Relaxed structures: P41212 SiO2(101) on Fd-3m C(111)

1 cell of SiO2(101) on 8 of C(111), with [010] along [10-1]; the film is strained by +3.1% and +1.6% in the plane and +0.3% along its normal. The learned potential PET-MAD placed the film on the substrate, for up to three pairs of terminations. DFT then relaxed up to 6 Å on each side of the interface, with the rest of the substrate held and the rest of the film rigid, and the same atoms of each slab alone.

The strained slab of P41212 SiO2(101) alone (40 O and 20 Si atoms), relaxed in r2SCAN+rVV10:
60
Lattice="5.0329 0 0 0 8.7173 0 0 0 33.6" pbc="T T F"
O 1.374 7.019 6.847
O 1.677 0.872 7.975
Si 1.821 7.889 8.018
O 3.401 7.82 8.525
O 0.012 2.814 8.615
O 2.494 3.352 8.774
Si 3.952 3.912 8.761
Si 1.441 2.069 8.951
O 4.309 5.373 9.081
Si 4.432 7.035 9.424
O 0.914 7.532 9.405
O 1.429 1.681 10.513
O 3.939 7.117 10.96
Si 1.618 2.076 12.068
O 1.315 3.666 12.14
O 3.146 1.768 12.5
Si 3.653 6.722 12.471
O 2.14 6.168 12.596
O 4.656 5.541 12.929
O 0.63 1.224 13.025
Si 1.135 4.987 13.055
O 3.833 8.044 13.387
Si 4.136 0.919 13.455
O 1.423 4.555 14.58
O 3.941 1.427 14.972
Si 1.62 5.063 16.097
O 1.319 6.656 16.164
Si 3.653 0.995 16.497
O 3.146 4.758 16.526
O 2.14 0.441 16.622
O 4.656 8.531 16.956
O 0.63 4.214 17.051
Si 1.135 7.977 17.081
O 3.833 2.317 17.414
Si 4.136 3.909 17.481
O 1.423 7.545 18.607
O 3.941 4.417 18.998
Si 1.62 8.053 20.123
O 1.319 0.929 20.19
Si 3.653 3.985 20.523
O 2.14 3.431 20.648
O 3.146 7.749 20.552
O 4.656 2.804 20.982
Si 1.135 2.251 21.107
O 0.63 7.205 21.078
O 3.835 5.302 21.455
Si 4.135 6.895 21.494
O 1.413 1.857 22.632
O 3.949 7.324 23.047
Si 1.836 1.984 24.175
O 3.348 1.514 24.325
O 1.759 3.661 24.485
Si 3.886 6.916 24.592
Si 1.338 5.121 24.752
O 4.872 5.582 24.807
O 2.391 6.268 24.884
O 0.801 1.25 25.11
Si 4.28 1.054 25.643
O 4.173 8.077 25.602
O 3.889 1.769 26.944
